Relaxed structures from a DFT study of the 180° domain wall on (11-20) in wurtzite Al0.250Ga0.750N

They can include metastable forms and reference structures, such as a clean host or a free molecule. Learned potentials proposed many of the starting structures, and made any amorphous part.

The alloy with the wall at one place (30 Al, 90 Ga and 120 N atoms), relaxed in r2SCAN+rVV10:
240
Lattice="10.2602 0 0 0 10.9366 0 -0.0003 2.7354 23.7812" pbc="T T T"
N 2.883 3.002 0.794
Ga 4.863 3.019 0.849
N 8.024 3.002 0.848
Ga 2.298 4.812 0.842
N 5.461 4.825 0.839
N 0.317 4.851 0.798
Al 10.018 8.489 0.844
N 0.388 10.24 0.843
Al 2.3 10.274 0.839
Ga 10.004 3.039 0.851
Ga 7.44 4.81 0.852
N 2.88 8.501 0.866
Ga 4.862 8.516 0.85
N 8.109 8.492 0.867
N 5.472 10.321 0.881
Ga 7.448 10.274 0.85
Al 4.842 0.281 2.396
N 8.056 0.279 2.411
N 0.367 2.092 2.401
Ga 2.305 2.09 2.387
N 5.438 2.071 2.436
Ga 7.391 2.091 2.41
Ga 4.826 5.741 2.4
N 8.06 5.744 2.412
N 2.876 5.771 2.425
Ga 10 5.757 2.391
N 0.389 7.585 2.369
Al 2.282 7.566 2.383
N 5.488 7.557 2.395
Ga 7.424 7.564 2.404
N 2.951 11.193 2.35
Ga 9.993 11.205 2.381
N 2.901 8.445 3.941
Al 4.842 2.999 3.977
N 8.046 3.01 3.992
Ga 9.989 3.014 3.982
N 2.946 3.053 3.964
N 0.403 4.836 3.974
Al 2.298 4.832 3.97
N 5.458 4.781 3.972
Ga 7.403 4.837 3.993
Ga 4.851 8.486 3.978
N 8.031 8.458 4.018
Ga 9.984 8.477 3.973
N 0.362 10.304 3.975
Ga 2.307 10.295 3.961
N 5.441 10.342 3.966
Ga 7.398 10.293 3.988
Ga 2.306 2.097 5.543
N 5.44 2.075 5.512
N 2.901 5.725 5.519
Ga 4.85 5.745 5.545
Ga 9.98 5.75 5.548
N 5.533 7.566 5.547
N 2.97 11.201 5.549
Al 4.866 11.211 5.543
N 0.359 2.088 5.56
Ga 7.396 2.088 5.567
N 8.029 5.788 5.566
N 0.33 7.592 5.592
Ga 2.277 7.562 5.554
Al 7.433 7.579 5.573
N 8.025 11.19 5.59
Ga 9.973 11.201 5.556
N 2.918 3.009 7.14
Ga 4.859 2.998 7.126
Ga 9.97 3.005 7.137
N 0.342 4.83 7.132
Ga 2.287 4.839 7.137
N 5.471 4.834 7.134
Ga 7.418 4.836 7.147
Ga 4.859 8.488 7.12
N 8.066 8.504 7.109
Al 9.976 8.479 7.138
N 0.335 10.258 7.133
Ga 2.284 10.291 7.125
N 5.521 10.32 7.08
Al 7.422 10.294 7.133
N 8.02 2.99 7.167
N 2.912 8.448 7.168
N 0.342 2.093 8.724
Ga 2.284 2.103 8.726
N 5.527 2.1 8.714
Al 7.42 2.099 8.716
Ga 4.84 5.747 8.719
N 8.042 5.733 8.75
N 2.882 5.768 8.745
Ga 9.991 5.756 8.717
N 0.378 7.594 8.675
Al 2.283 7.562 8.716
N 5.484 7.574 8.705
Ga 7.428 7.573 8.708
N 2.924 11.21 8.708
Ga 4.869 11.212 8.689
N 8.003 11.232 8.673
Ga 9.96 11.205 8.706
N 8.013 3.042 10.247
Ga 4.853 3.022 10.286
Ga 9.968 3.025 10.299
N 2.901 3.063 10.3
N 0.399 4.842 10.293
Al 2.29 4.849 10.287
N 5.527 4.841 10.294
Al 7.42 4.838 10.285
N 2.878 8.423 10.294
Ga 4.837 8.469 10.293
N 8.045 8.46 10.319
Ga 9.994 8.47 10.295
N 0.343 10.307 10.292
Ga 2.286 10.281 10.284
N 5.471 10.297 10.285
Ga 7.416 10.297 10.279
N 2.893 5.765 11.83
N 8.026 5.769 11.82
N 0.326 2.122 11.91
Ga 2.27 2.106 11.882
N 5.478 2.103 11.88
Ga 7.414 2.114 11.858
Ga 4.846 5.751 11.873
Ga 9.98 5.753 11.873
N 0.391 7.577 11.906
Al 2.281 7.552 11.871
N 5.543 7.56 11.861
Al 7.429 7.559 11.859
N 2.908 11.216 11.864
Ga 4.846 11.217 11.874
N 8.048 11.229 11.858
Ga 9.985 11.22 11.886
Ga 4.865 3.037 13.443
N 8.07 3.034 13.412
Al 9.975 3.036 13.43
N 0.316 4.787 13.423
Ga 2.3 4.798 13.402
Ga 7.434 4.829 13.404
N 2.913 8.45 13.388
Ga 4.891 8.485 13.418
N 8.077 8.461 13.366
Al 9.99 8.49 13.411
N 0.327 10.247 13.435
Ga 2.307 10.26 13.426
N 5.482 10.292 13.433
Ga 7.455 10.268 13.416
N 2.891 2.988 13.471
N 5.448 4.848 13.462
Al 3.009 2.068 15.109
Ga 8.11 2.077 15.108
N 10.087 2.116 15.066
N 2.383 5.74 15.091
Ga 0.414 5.769 15.094
Al 5.57 5.76 15.104
N 7.476 5.77 15.104
Ga 2.992 7.537 15.105
N 4.974 7.516 15.099
Ga 8.118 7.561 15.099
N 10.096 7.583 15.057
Ga 0.412 11.239 15.104
N 2.397 11.249 15.102
Ga 5.555 11.24 15.12
N 7.537 11.192 15.13
N 4.922 2.102 15.153
Ga 0.459 3.013 16.645
N 2.397 2.99 16.625
Ga 3.031 4.824 16.647
N 4.981 4.81 16.616
Al 5.565 3.019 16.651
N 7.454 3.019 16.661
Ga 8.128 4.836 16.654
N 10.064 4.83 16.656
Ga 0.435 8.482 16.65
N 2.379 8.458 16.686
Ga 5.587 8.469 16.652
N 7.541 8.505 16.69
Ga 3.004 10.291 16.659
N 4.939 10.284 16.667
Al 8.139 10.294 16.658
N 10.029 10.305 16.666
N 4.96 2.126 18.201
Ga 8.143 2.097 18.233
Ga 0.449 5.748 18.239
Ga 5.575 5.747 18.224
N 2.401 5.786 18.229
N 7.526 5.793 18.238
Al 3.006 7.573 18.234
N 4.896 7.567 18.23
Al 8.136 7.576 18.233
N 10.027 7.566 18.238
Ga 0.447 11.219 18.244
Ga 5.572 11.219 18.245
N 7.521 11.194 18.197
Ga 3.009 13.031 18.241
N 10.094 2.126 18.262
N 2.398 11.188 18.275
Al 0.432 3.008 19.817
N 2.327 3.01 19.813
Ga 5.587 3.002 19.81
N 7.533 2.99 19.846
Ga 3.001 4.831 19.812
N 4.947 4.825 19.806
Ga 8.152 4.833 19.808
N 10.102 4.799 19.82
Ga 0.456 8.479 19.808
N 2.414 8.497 19.77
Ga 5.566 8.488 19.802
N 7.516 8.46 19.777
Al 3.015 10.294 19.814
Ga 8.128 10.302 19.809
N 10.066 10.3 19.822
N 4.92 10.328 19.852
N 2.382 11.2 21.346
Ga 0.458 5.747 21.407
N 2.398 5.723 21.432
Ga 5.572 5.747 21.395
N 7.509 5.75 21.392
Ga 3.003 7.564 21.387
N 4.938 7.568 21.389
Ga 8.155 7.57 21.389
N 10.101 7.586 21.427
Ga 0.445 11.219 21.403
Al 5.574 11.217 21.392
N 7.474 11.256 21.387
Ga 3.008 13.033 21.394
N 4.948 12.987 21.381
Al 8.142 13.024 21.391
N 10.039 13.045 21.357
Ga 0.432 3.014 22.941
Ga 5.547 3.015 22.937
N 7.527 2.979 22.914
Al 3.002 4.794 22.948
N 4.91 4.807 22.934
Ga 8.114 4.79 22.941
Al 0.439 8.516 22.947
N 2.344 8.502 22.931
Ga 5.545 8.522 22.939
N 7.518 8.499 22.946
Ga 2.977 10.295 22.941
N 4.959 10.335 22.922
Ga 8.133 10.297 22.941
N 2.422 3.022 22.986
N 10.083 4.813 22.957
N 10.12 10.285 22.987
